Relaxed surfaces of LiTeIn2AsSe (Imm2)

Miller indices refer to the conventional cell with roughly a = 4.3 Å, b = 4.3 Å, c = 18.5 Å. A slab's termination, or an adsorbate's site, needn't be the most stable one. Unless it was free, the lattice is the bulk crystal's, which may come from another functional.

A (010) slab (5 As, 10 In, 5 Li, 5 Se and 5 Te atoms), relaxed in r2SCAN+rVV10:
30
Lattice="4.3502 0 0 0 18.5082 0 0 0 22.8824" pbc="T T F"
Te 2.175 7.454 6.728
As 2.175 13.611 6.913
Se 2.175 1.482 7.031
Li 0 0.345 7.225
In 0 6.036 7.66
In 0 12.422 7.689
Li 2.175 9.159 9.126
Te 0 16.764 9.146
In 2.175 2.632 9.23
In 2.175 15.021 9.184
As 0 4.184 9.406
Se 0 10.422 9.353
Se 2.175 1.216 11.441
In 0 5.823 11.441
Te 2.175 7.585 11.441
In 0 12.047 11.441
As 2.175 13.56 11.441
Li 0 18.334 11.441
As 0 4.184 13.476
Se 0 10.422 13.529
In 2.175 2.632 13.652
In 2.175 15.021 13.698
Te 0 16.764 13.737
Li 2.175 9.159 13.756
In 0 6.036 15.222
In 0 12.422 15.194
Li 0 0.345 15.657
Se 2.175 1.482 15.852
As 2.175 13.611 15.969
Te 2.175 7.454 16.154

A (010) slab (8 As, 16 In, 8 Li, 8 Se and 8 Te atoms), relaxed in r2SCAN+rVV10 with the first 12 atoms held:
48
Lattice="4.3502 0 0 0 18.5082 0 0 0 29.2892" pbc="T T F"
In 2.175 2.84 13.577
As 0 4.321 13.577
Li 2.175 9.267 13.577
Se 0 10.554 13.577
In 2.175 15.112 13.577
Te 0 16.837 13.577
Li 0 0.013 15.712
Se 2.175 1.3 15.712
In 0 5.858 15.712
Te 2.175 7.583 15.712
In 0 12.094 15.712
As 2.175 13.575 15.712
Te 2.175 7.475 6.703
As 2.175 13.633 6.899
Se 2.175 1.59 7.066
Li 0 0.464 7.202
In 0 6.103 7.709
In 0 12.468 7.722
Li 2.175 9.247 9.055
In 2.175 15.105 9.122
Te 0 16.846 9.072
In 2.175 2.746 9.264
Se 0 10.498 9.412
As 0 4.275 9.487
Te 2.175 7.659 11.336
Li 0 18.451 11.336
As 2.175 13.64 11.38
Se 2.175 1.287 11.473
In 0 5.928 11.527
In 0 12.144 11.508
In 2.175 2.89 17.782
Se 0 10.541 17.816
In 2.175 15.182 17.762
As 0 4.386 17.909
Li 2.175 9.196 17.953
Te 0 16.913 17.953
As 2.175 13.529 19.802
Se 2.175 1.244 19.877
In 0 12 20.025
In 0 5.851 20.167
Te 2.175 7.592 20.217
Li 0 18.501 20.234
In 2.175 3.213 21.568
In 2.175 15.357 21.58
Li 2.175 9.718 22.087
Se 0 10.844 22.223
As 0 4.379 22.391
Te 0 16.729 22.586
